Relaxed surfaces of Sr2BaGe3O9 (P-1)

Miller indices refer to the conventional cell with roughly a = 7.1 Å, b = 10.2 Å, c = 7.1 Å, alpha = 69.6°, beta = 102.3°, gamma = 96.9°. A slab's termination, or an adsorbate's site, needn't be the most stable one. Unless it was free, the lattice is the bulk crystal's, which may come from another functional.

A (010) slab (4 Ba, 12 Ge, 36 O and 8 Sr atoms), relaxed in r2SCAN:
60
Lattice="7.0986 0 0 -1.5998 6.9128 0 0 0 33.022" pbc="T T F"
O 4.924 3.738 8.059
O -0.301 6.109 8.073
O 3.025 1.537 8.157
Ba 4.145 6.292 8.425
Sr 0.101 3.859 8.82
Ge 1.765 0.566 8.982
Ge 3.686 2.989 8.967
O 0.326 1.474 9.347
O 2.475 4.193 9.305
O 2.603 0.079 10.51
O 4.333 2.324 10.524
O 4.609 5.902 10.888
O -0.186 4.089 11.298
Ge 3.268 1.347 11.623
Sr 6.696 1.554 11.787
Sr 2.287 4.859 11.752
Ge 5.671 5.078 11.955
O 2.032 2.322 12.316
O 4.355 0.499 12.648
O -0.756 6.381 13.033
O 4.599 4.203 13.127
O 1.565 4.937 14.125
O 6.443 2.26 14.218
Ge 0.167 5.874 14.483
Ge 5.284 3.472 14.637
Sr 1.701 2.594 14.899
Ba 5.014 0.027 15.099
O -1.054 4.916 15.417
O 2.203 0.262 15.517
O 4.053 2.842 15.651
O 1.214 3.099 17.371
O 3.064 5.679 17.505
O 6.322 1.025 17.605
Ba 0.253 5.914 17.923
Sr 3.567 3.348 18.123
Ge -0.017 2.469 18.385
Ge 5.1 0.067 18.539
O 5.923 3.681 18.804
O 3.703 1.004 18.897
O 0.668 1.738 19.895
O 4.424 6.473 19.989
O 0.913 5.442 20.374
O 3.236 3.619 20.706
Ge 6.695 0.863 21.067
Sr 5.67 4.387 21.235
Sr 2.98 1.082 21.27
Ge 1.999 4.595 21.399
O 5.453 1.852 21.724
O 0.659 0.039 22.134
O 0.934 3.617 22.498
O 2.665 5.863 22.512
O 2.792 1.748 23.717
O 4.942 4.467 23.675
Ge 3.502 5.376 24.04
Ge 1.581 2.952 24.055
Sr 5.166 2.083 24.202
Ba -0.478 6.562 24.597
O 2.243 4.404 24.865
O 3.968 6.745 24.949
O 0.343 2.203 24.963
